Relaxed structures from a DFT study of these cases:
- Mo in place of one Si atom in the top plane of the Si-terminated TaSi2(10-12) surface
- Mo in place of one Si atom 0.4 Å below the Si-terminated TaSi2(10-12) surface
- Mo in place of one Si atom 1.9 Å below the Si-terminated TaSi2(10-12) surface
- Mo in place of one Si atom 4.2 Å below the Si-terminated TaSi2(10-12) surface

They can include metastable forms, forms that only their symmetry keeps from distorting, and reference structures, such as a clean host or a free molecule. Many lattices were held, and may come from another functional. Learned potentials proposed many of the starting structures, and made any amorphous part.

A slab (1 Mo, 51 Si and 24 Ta atoms), relaxed in rev-vdW-DF2 with the first 24 atoms held:
76
Lattice="9.6002 0 0 0 10.607 0 0 0 23.9" pbc="T T F"
Si 1.147 6.573 5.538
Si 5.947 6.573 5.538
Si 3.547 10.157 5.5
Si 8.347 10.157 5.5
Si 2.4 2.47 5.988
Si 7.2 2.47 5.988
Si 3.654 5.536 6.361
Si 8.454 5.536 6.361
Ta 1.2 9.047 6.38
Ta 6 9.047 6.38
Ta 0 1.433 6.81
Ta 4.8 1.433 6.81
Ta 1.2 4.425 7.24
Ta 6 4.425 7.24
Si 3.654 7.937 7.259
Si 8.454 7.937 7.259
Si 2.4 0.395 7.632
Si 7.2 0.395 7.632
Si 3.547 3.315 8.12
Si 8.347 3.315 8.12
Si 1.147 6.899 8.082
Si 5.947 6.899 8.082
Si 0 9.819 8.569
Si 4.8 9.819 8.569
Si 1.258 2.258 8.922
Si 6.057 2.263 8.926
Ta 3.587 5.787 8.979
Ta 8.387 5.787 8.977
Ta 2.39 8.769 9.412
Ta 7.191 8.772 9.417
Ta 3.598 1.161 9.821
Ta 8.397 1.161 9.85
Si 1.244 4.665 9.827
Si 6.043 4.673 9.822
Si 4.789 7.751 10.213
Si 9.591 7.756 10.214
Si 1.134 0.041 10.732
Si 5.929 0.046 10.731
Si 3.559 3.649 10.686
Si 8.347 3.658 10.678
Si 7.175 6.582 11.148
Si 2.377 6.578 11.154
Ta 1.239 2.522 11.536
Ta 6.01 2.534 11.549
Si 3.64 9.628 11.557
Si 8.445 9.633 11.581
Ta 4.798 5.573 11.966
Ta 9.594 5.583 11.967
Si 3.667 1.411 12.415
Ta 1.169 8.514 12.423
Ta 5.961 8.505 12.421
Si 8.455 1.437 12.452
Si 7.163 4.52 12.764
Si 2.381 4.556 12.756
Si 3.504 7.394 13.294
Si 8.335 7.434 13.285
Si 1.179 0.34 13.417
Si 5.971 0.353 13.372
Si 9.585 3.392 13.595
Si 4.81 3.276 13.785
Ta 3.573 9.859 14.133
Ta 8.382 9.908 14.169
Si 5.958 6.422 14.326
Ta 2.366 2.391 14.438
Si 1.161 6.269 14.418
Ta 7.19 2.342 14.492
Ta 3.558 5.2 14.922
Ta 8.357 5.221 14.906
Si 1.215 8.789 15.047
Si 5.994 8.891 15.067
Si 4.846 1.287 15.347
Si 9.563 1.29 15.525
Si 5.923 4.341 15.734
Si 3.891 7.645 15.7
Si 8.567 7.674 15.697
Mo 0.713 3.621 15.911

A slab (1 Mo, 51 Si and 24 Ta atoms), relaxed in rev-vdW-DF2 with the first 24 atoms held:
76
Lattice="9.6002 0 0 0 10.607 0 0 0 23.9" pbc="T T F"
Si 1.147 6.573 5.538
Si 5.947 6.573 5.538
Si 3.547 10.157 5.5
Si 8.347 10.157 5.5
Si 2.4 2.47 5.988
Si 7.2 2.47 5.988
Si 3.654 5.536 6.361
Si 8.454 5.536 6.361
Ta 1.2 9.047 6.38
Ta 6 9.047 6.38
Ta 0 1.433 6.81
Ta 4.8 1.433 6.81
Ta 1.2 4.425 7.24
Ta 6 4.425 7.24
Si 3.654 7.937 7.259
Si 8.454 7.937 7.259
Si 2.4 0.395 7.632
Si 7.2 0.395 7.632
Si 3.547 3.315 8.12
Si 8.347 3.315 8.12
Si 1.147 6.899 8.082
Si 5.947 6.899 8.082
Si 0 9.819 8.569
Si 4.8 9.819 8.569
Si 1.254 2.268 8.93
Si 6.048 2.268 8.93
Ta 3.591 5.789 8.979
Ta 8.387 5.791 8.981
Ta 2.391 8.77 9.413
Ta 7.192 8.77 9.409
Ta 3.594 1.162 9.825
Ta 8.397 1.16 9.819
Si 1.247 4.677 9.824
Si 6.041 4.677 9.829
Si 9.599 7.747 10.238
Si 4.793 7.754 10.22
Si 1.133 0.051 10.716
Si 5.935 0.053 10.719
Si 8.35 3.649 10.69
Si 3.549 3.655 10.697
Si 2.375 6.586 11.157
Si 7.181 6.575 11.164
Ta 6 2.547 11.546
Ta 1.197 2.538 11.558
Si 3.654 9.636 11.551
Si 8.454 9.64 11.555
Ta 0.003 5.564 11.953
Ta 4.805 5.557 11.992
Si 3.671 1.427 12.417
Si 8.436 1.453 12.398
Ta 5.977 8.52 12.412
Ta 1.187 8.533 12.455
Si 2.371 4.516 12.791
Si 7.199 4.503 12.792
Si 1.137 0.395 13.296
Si 5.935 0.372 13.336
Si 3.513 7.425 13.3
Si 8.327 7.413 13.289
Si 4.815 3.264 13.824
Si 0.005 3.165 13.864
Ta 3.556 9.894 14.131
Ta 8.366 9.963 14.139
Si 1.202 6.365 14.249
Si 6.007 6.429 14.302
Ta 2.401 2.291 14.464
Ta 7.219 2.282 14.507
Ta 3.615 5.248 14.92
Ta 8.435 5.216 14.92
Si 6.018 8.925 15.056
Si 1.163 9.252 15.217
Si 4.866 1.273 15.369
Mo 0.175 1.077 15.556
Si 8.911 7.68 15.65
Si 1.21 4.34 15.731
Si 5.998 4.354 15.715
Si 3.952 7.684 15.689

A slab (1 Mo, 51 Si and 24 Ta atoms), relaxed in rev-vdW-DF2 with the first 24 atoms held:
76
Lattice="9.6002 0 0 0 10.607 0 0 0 23.9" pbc="T T F"
Si 1.147 6.573 5.538
Si 5.947 6.573 5.538
Si 3.547 10.157 5.5
Si 8.347 10.157 5.5
Si 2.4 2.47 5.988
Si 7.2 2.47 5.988
Si 3.654 5.536 6.361
Si 8.454 5.536 6.361
Ta 1.2 9.047 6.38
Ta 6 9.047 6.38
Ta 0 1.433 6.81
Ta 4.8 1.433 6.81
Ta 1.2 4.425 7.24
Ta 6 4.425 7.24
Si 3.654 7.937 7.259
Si 8.454 7.937 7.259
Si 2.4 0.395 7.632
Si 7.2 0.395 7.632
Si 3.547 3.315 8.12
Si 8.347 3.315 8.12
Si 1.147 6.899 8.082
Si 5.947 6.899 8.082
Si 0 9.819 8.569
Si 4.8 9.819 8.569
Si 1.253 2.257 8.902
Si 6.054 2.267 8.938
Ta 3.594 5.786 8.984
Ta 8.387 5.785 8.979
Ta 2.391 8.771 9.413
Ta 7.187 8.772 9.41
Ta 3.592 1.166 9.831
Ta 8.402 1.162 9.821
Si 1.25 4.667 9.83
Si 6.042 4.677 9.831
Si 4.789 7.76 10.215
Si 9.589 7.751 10.215
Si 1.128 0.034 10.724
Si 5.933 0.065 10.719
Si 8.369 3.634 10.722
Si 3.55 3.657 10.703
Si 2.392 6.574 11.162
Si 7.175 6.576 11.16
Ta 1.239 2.499 11.493
Ta 5.992 2.558 11.561
Si 3.648 9.65 11.554
Si 8.45 9.647 11.557
Ta 4.804 5.566 11.982
Ta 9.598 5.615 11.959
Si 8.481 1.46 12.419
Ta 1.178 8.52 12.416
Ta 5.975 8.523 12.403
Si 3.648 1.466 12.454
Si 2.34 4.525 12.81
Si 7.219 4.52 12.832
Si 5.97 0.363 13.347
Si 3.529 7.428 13.285
Si 8.303 7.423 13.318
Si 1.178 0.381 13.355
Mo 0.006 3.467 13.748
Si 4.798 3.318 13.801
Ta 3.574 9.888 14.133
Ta 8.363 9.897 14.13
Si 1.179 6.438 14.326
Si 5.982 6.438 14.316
Ta 7.218 2.325 14.481
Ta 2.376 2.38 14.554
Ta 3.594 5.277 14.946
Si 6.01 8.925 15.049
Si 1.226 8.962 15.045
Ta 8.375 5.323 15.06
Si 0.03 1.324 15.314
Si 4.812 1.295 15.341
Si 5.942 4.372 15.74
Si 3.956 7.707 15.697
Si 8.744 7.787 15.73
Si 1.202 4.463 15.851

A slab (1 Mo, 51 Si and 24 Ta atoms), relaxed in rev-vdW-DF2 with the first 24 atoms held:
76
Lattice="9.6002 0 0 0 10.607 0 0 0 23.9" pbc="T T F"
Si 1.147 6.573 5.538
Si 5.947 6.573 5.538
Si 3.547 10.157 5.5
Si 8.347 10.157 5.5
Si 2.4 2.47 5.988
Si 7.2 2.47 5.988
Si 3.654 5.536 6.361
Si 8.454 5.536 6.361
Ta 1.2 9.047 6.38
Ta 6 9.047 6.38
Ta 0 1.433 6.81
Ta 4.8 1.433 6.81
Ta 1.2 4.425 7.24
Ta 6 4.425 7.24
Si 3.654 7.937 7.259
Si 8.454 7.937 7.259
Si 2.4 0.395 7.632
Si 7.2 0.395 7.632
Si 3.547 3.315 8.12
Si 8.347 3.315 8.12
Si 1.147 6.899 8.082
Si 5.947 6.899 8.082
Si 0 9.819 8.569
Si 4.8 9.819 8.569
Si 1.254 2.266 8.937
Si 6.046 2.263 8.937
Ta 3.586 5.791 8.977
Ta 8.385 5.788 8.97
Ta 2.382 8.789 9.412
Ta 7.179 8.762 9.358
Ta 3.597 1.163 9.831
Ta 8.384 1.178 9.842
Si 1.234 4.68 9.825
Si 6.037 4.682 9.829
Si 4.778 7.761 10.213
Si 9.554 7.803 10.22
Si 5.97 0.05 10.735
Si 1.07 0.054 10.738
Si 3.545 3.661 10.695
Si 8.34 3.663 10.705
Si 2.367 6.58 11.141
Si 7.185 6.604 11.136
Ta 1.209 2.556 11.559
Ta 5.996 2.561 11.557
Si 3.632 9.658 11.554
Mo 8.296 9.626 11.772
Ta 4.788 5.576 11.977
Ta 9.593 5.569 11.98
Si 3.668 1.445 12.438
Ta 1.15 8.509 12.415
Ta 5.925 8.5 12.436
Si 8.438 1.488 12.474
Si 2.38 4.534 12.789
Si 7.166 4.532 12.799
Si 3.483 7.423 13.298
Si 8.305 7.456 13.295
Si 1.151 0.361 13.404
Si 6.021 0.38 13.399
Si 0 3.319 13.8
Si 4.795 3.304 13.809
Ta 3.574 9.904 14.13
Si 1.184 6.452 14.317
Si 5.973 6.46 14.332
Ta 8.373 9.939 14.359
Ta 2.397 2.346 14.486
Ta 7.183 2.381 14.539
Ta 3.586 5.276 14.927
Ta 8.398 5.292 14.915
Si 1.231 8.917 15.085
Si 5.969 8.921 15.099
Si 4.844 1.317 15.356
Si 0.06 1.375 15.375
Si 1.181 4.379 15.705
Si 5.955 4.392 15.719
Si 3.911 7.709 15.703
Si 8.702 7.7 15.714
